Relaxed surfaces of Sn4NiRh (I422)

Miller indices refer to the conventional cell with roughly a = 6.4 Å, c = 5.6 Å. A slab's termination, or an adsorbate's site, needn't be the most stable one. Unless it was free, the lattice is the bulk crystal's, which may come from another functional.

A (110) slab (3 Ni, 3 Rh and 12 Sn atoms), relaxed in r2SCAN with the first 6 atoms held:
18
Lattice="5.3316 0 0 -2.4246 4.7484 0 0 0 26.4947" pbc="T T F"
Sn 2.666 0 11.717
Ni 0 0 12.504
Rh 1.454 2.374 12.504
Sn -1.212 2.374 13.291
Sn 1.398 0.776 14.777
Sn 1.509 3.972 14.777
Sn -1.212 2.374 7.224
Rh 0 0 8.161
Ni 1.454 2.374 8.238
Sn 2.666 0 8.621
Sn 0.03 1.596 10.294
Sn 2.877 3.153 10.294
Sn -1.212 2.374 16.381
Ni 1.454 2.374 16.944
Rh 0 0 16.982
Sn 2.666 0 18.035
Sn 0.138 1.577 19.346
Sn 2.769 3.171 19.346

A (110) slab (6 Ni, 6 Rh and 24 Sn atoms), relaxed in r2SCAN with the first 16 atoms held:
36
Lattice="5.3316 0 0 -0.4824 9.4968 0 0 0 27.9815" pbc="T T F"
Sn -0.056 1.598 11.717
Sn 2.48 3.151 11.717
Sn 2.369 6.346 11.717
Sn 4.905 7.899 11.717
Sn 2.666 0 13.204
Sn -0.241 4.748 13.204
Rh 0 0 13.991
Ni 3.878 2.374 13.991
Rh 2.425 4.748 13.991
Ni 0.971 7.123 13.991
Sn 1.212 2.374 14.777
Sn 3.637 7.123 14.777
Sn 3.934 0.776 16.264
Sn 3.822 3.972 16.264
Sn 1.027 5.525 16.264
Sn 0.915 8.721 16.264
Sn 4.113 0.877 7.271
Sn 0.719 8.635 7.276
Sn 1.238 2.504 8.485
Sn 3.61 6.999 8.492
Rh 3.859 2.377 9.546
Rh 0.987 7.122 9.538
Ni 5.323 0.001 9.603
Ni 2.425 4.749 9.677
Sn 2.657 0.003 10.123
Sn -0.24 4.748 10.083
Sn 3.567 7.192 17.941
Sn 1.273 2.331 18.061
Ni -0.477 9.483 18.332
Rh 3.937 2.431 18.394
Ni 2.474 4.779 18.367
Rh 0.903 7.048 18.422
Sn 4.834 4.669 19.585
Sn 3.324 0.36 19.889
Sn 0.383 8.54 20.658
Sn 1.866 5.859 20.763

A (100) slab (5 Ni, 5 Rh and 20 Sn atoms), relaxed in r2SCAN:
30
Lattice="5.5676 0 0 0 6.4307 0 0 0 29.304" pbc="T T F"
Sn 1.432 1.447 7.147
Sn 4.136 4.984 7.147
Rh 0 3.215 8.47
Ni 2.784 3.215 8.503
Sn 4.118 0.999 8.984
Sn 1.449 5.432 8.984
Sn 1.363 2.069 10.438
Sn 4.204 4.361 10.438
Rh 2.784 0 11.399
Ni 0 0 11.588
Sn 4.177 2.157 12.444
Sn 1.39 4.273 12.444
Sn 1.415 1.06 13.625
Sn 4.153 5.37 13.625
Rh 0 3.215 14.652
Ni 2.784 3.215 14.652
Sn 4.153 1.06 15.679
Sn 1.415 5.37 15.679
Sn 1.39 2.157 16.86
Sn 4.177 4.273 16.86
Ni 0 0 17.716
Rh 2.784 0 17.905
Sn 4.204 2.069 18.866
Sn 1.363 4.361 18.866
Sn 1.449 0.999 20.32
Sn 4.118 5.432 20.32
Rh 0 3.215 20.834
Ni 2.784 3.215 20.801
Sn 4.136 1.447 22.157
Sn 1.432 4.984 22.157

A (101) slab (4 Ni, 4 Rh and 16 Sn atoms), relaxed in r2SCAN with the first 10 atoms held:
24
Lattice="5.3316 0 0 -1.4535 5.1297 0 0 0 29.8005" pbc="T T F"
Rh 2.907 1.833 11.743
Sn 1.509 4.208 12.107
Sn 4.305 3.489 13.484
Ni 4.361 0.734 13.848
Sn 1.695 1.432 14.212
Sn 1.695 4.068 15.588
Rh -0.971 4.765 15.953
Sn 4.416 2.01 16.317
Sn 1.88 1.291 17.693
Ni 0.482 3.666 18.057
Sn 2.599 3.713 7.202
Sn 0.204 1.397 7.728
Rh -0.06 4.053 7.75
Sn 2.872 0.672 9.167
Ni 1.456 2.932 9.729
Sn 4.093 3.646 10.026
Sn 0.234 1.135 11.329
Sn 3.155 4.397 18.475
Sn 4.606 1.901 19.805
Rh 1.912 2.581 20.074
Sn 0.518 4.884 20.651
Ni 3.494 1.431 22.045
Sn 3.152 4.068 22.169
Sn 0.798 1.738 22.633

A (211) slab (5 Ni, 5 Rh and 20 Sn atoms), relaxed in r2SCAN with the first 10 atoms held:
30
Lattice="5.3316 0 0 -0.9711 8.4504 0 0 0 25.8381" pbc="T T F"
Sn 0.056 5.017 10.782
Ni 3.878 0.446 11.003
Rh 1.454 6.895 12.28
Sn -0.056 2.323 12.501
Sn 2.666 4.47 12.895
Sn 4.119 7.318 12.943
Sn 2.48 1.015 13.337
Ni 0 4.894 13.558
Rh 3.878 2.893 14.835
Sn 1.398 6.771 15.056
Sn 1.255 2.243 7.223
Rh 2.993 6.411 7.509
Sn 4.038 3.936 7.627
Sn 0.333 6.679 7.68
Sn 3.94 0.558 8.121
Ni 1.507 4.476 8.677
Rh -0.019 2.44 9.739
Sn 1.226 0.011 10.143
Sn 2.904 6.342 10.055
Sn 2.671 2.802 10.34
Sn 5.064 0.53 15.52
Sn 1.217 3.315 15.703
Sn 3.926 5.459 15.758
Ni 2.407 0.882 16.036
Rh -0.024 7.317 17.237
Sn 3.803 2.743 17.738
Sn 2.67 7.714 18.144
Sn 1.097 4.988 18.215
Ni 3.764 5.282 18.227
Sn 1.228 1.239 18.547

A (112) slab (5 Ni, 5 Rh and 20 Sn atoms), relaxed in r2SCAN:
30
Lattice="5.3316 0 0 0 9.0943 0 0 0 25.3895" pbc="T T F"
Sn 1.763 6.867 6.985
Sn 0.235 0.54 7.792
Sn 0.241 4.024 7.861
Rh 2.92 4.667 8.194
Ni 2.842 8.968 8.206
Sn 4.39 6.881 8.553
Sn 2.977 2.237 9.302
Rh 4.396 0.006 10.411
Ni 4.387 4.504 10.408
Sn 1.682 5.364 10.362
Sn 1.684 8.294 10.357
Sn 0.463 2.271 10.987
Sn 4.405 6.797 11.871
Sn 3.148 0.82 12.695
Sn 3.148 3.712 12.695
Rh 0.482 4.503 12.695
Ni 0.482 9.09 12.695
Sn 1.891 6.797 13.519
Sn 0.502 2.271 14.403
Rh 1.901 0.006 14.978
Ni 1.909 4.504 14.982
Sn 4.615 5.364 15.028
Sn 4.613 8.294 15.033
Sn 3.319 2.237 16.088
Sn 1.907 6.881 16.836
Rh 3.377 4.667 17.196
Ni 3.454 8.968 17.184
Sn 0.724 4.024 17.528
Sn 0.73 0.54 17.598
Sn 4.533 6.867 18.405
